Relaxed structures: In0.1875Al0.125Ga0.6875As/Al0.5Ga0.5As0.9375Sb0.0625 on GaAs(001)

Each layer is strained to the substrate's lattice, and an alloy is one quasirandom cell.

A superlattice of the two layers (Al16As47Ga27In5Sb), relaxed in r2SCAN:
96
Lattice="7.9917 0 0 0 7.9917 0 0 0 34.6101" pbc="T T T"
In 0.001 0.002 0.741
Ga 0.001 3.998 0.704
Ga 3.994 4.008 0.765
In 3.994 7.975 0.775
As 1.969 4.002 2.172
As 6.021 4.003 2.171
As 1.986 7.99 2.386
As 6.004 7.99 2.384
Ga 1.974 2.056 3.682
Ga 6.016 2.056 3.681
Ga 1.969 5.94 3.688
Ga 6.019 5.94 3.687
As 3.995 2.106 5.048
As 3.995 5.891 5.049
As 7.991 2.012 5.144
As 7.988 5.983 5.15
In 3.994 0.002 6.567
Al 7.991 0.001 6.581
Ga 0 3.997 6.566
Ga 3.996 3.999 6.557
As 2 3.989 7.97
As 5.992 3.996 7.97
As 1.902 -0.001 8.107
As 6.085 0.002 8.106
Al 1.983 2.043 9.449
Ga 1.982 5.938 9.446
Ga 6.009 5.943 9.449
Ga 6.009 2.051 9.453
As 3.993 2.093 10.837
As 3.996 5.907 10.837
As 0.004 2.113 10.872
As 0 5.886 10.874
In 3.998 0.004 12.369
In 7.99 0.004 12.376
Ga 3.997 3.999 12.359
Ga 7.99 3.998 12.404
As 2.009 3.998 13.816
As 5.982 3.999 13.819
As 2.002 0.003 13.994
As 5.99 0.002 13.997
Ga 2.003 2.043 15.311
Ga 5.989 2.043 15.313
Ga 2.003 5.953 15.31
Ga 5.989 5.953 15.312
As 0.002 2.027 16.729
As 3.995 2.022 16.739
As 0.001 5.968 16.722
As 3.996 5.972 16.736
Al 0.001 7.988 18.112
Al 3.996 7.99 18.132
Al 0 4.002 18.16
Ga 3.995 3.999 18.172
As 1.991 7.99 19.545
As 6.001 7.989 19.544
As 1.991 3.998 19.578
As 6.001 4 19.579
Al 1.988 1.992 20.974
Al 6.006 1.992 20.97
Ga 1.998 5.998 20.99
Al 5.996 6 20.983
As 0 1.993 22.405
As 3.997 1.994 22.355
As 3.999 5.999 22.403
As 7.99 6 22.411
Al 0.001 0.002 23.831
Ga 3.994 0.024 23.796
Ga 0.001 3.997 23.828
Ga 3.995 3.972 23.79
As 2.016 0.02 25.225
As 5.976 0.022 25.224
As 2.018 3.975 25.231
As 5.974 3.973 25.231
Ga 2.088 5.997 26.602
Ga 5.911 5.997 26.599
Ga 2.007 1.993 26.688
Al 5.987 1.992 26.685
As 3.999 1.983 28.116
As 7.989 1.979 28.112
Sb 0.003 6.004 28.116
As 3.999 6.007 28.107
Ga 3.995 3.995 29.511
Al 3.994 0.001 29.566
Al 0.001 3.891 29.607
Al 0.002 0.097 29.664
As 2.026 0.014 31.045
As 5.965 0.018 31.043
As 2.023 3.966 30.968
As 5.97 3.974 30.968
Al 2.032 2.026 32.449
Al 5.961 2.031 32.445
Ga 2.003 5.949 32.408
Al 5.987 5.957 32.4
As 0 2.086 33.805
As 3.999 5.901 33.829
As 7.987 5.91 33.803
As 3.997 2.087 33.881
